Relaxed crystal structures

ScTiO3 (Cc), relaxed in r2SCAN+U:
{"group": "Cc", "cell": {"a": 9.18, "b": 5.218, "c": 5.536, "beta": 122.08}, "sites": [["Sc", "4a", 0, 0.2487, 0], ["Ti", "4a", 0.2139, 0.2489, 0.6242], ["O", "4a", 0.1199, 0.4584, 0.8311], ["O", "4a", 0.2585, 0.084, 0.3133], ["O", "4a", 0.4592, 0.3928, 0.8254]]}

CrTi2O6 (C2/m), relaxed in r2SCAN+U:
{"group": "C2/m", "cell": {"a": 8.704, "b": 6.42, "c": 7.072, "beta": 112.61}, "sites": [["Cr", "2a", 0, 0, 0], ["Cr", "2c", 0, 0, 0.5], ["Ti", "4i", 0.3296, 0, 0.3327], ["Ti", "4i", 0.3313, 0, 0.84], ["O", "4i", 0.9051, 0, 0.1993], ["O", "4i", 0.2255, 0, 0.5362], ["O", "4i", 0.5627, 0, 0.867], ["O", "4h", 0, 0.2989, 0.5], ["O", "8j", 0.3325, 0.3043, 0.8355]]}
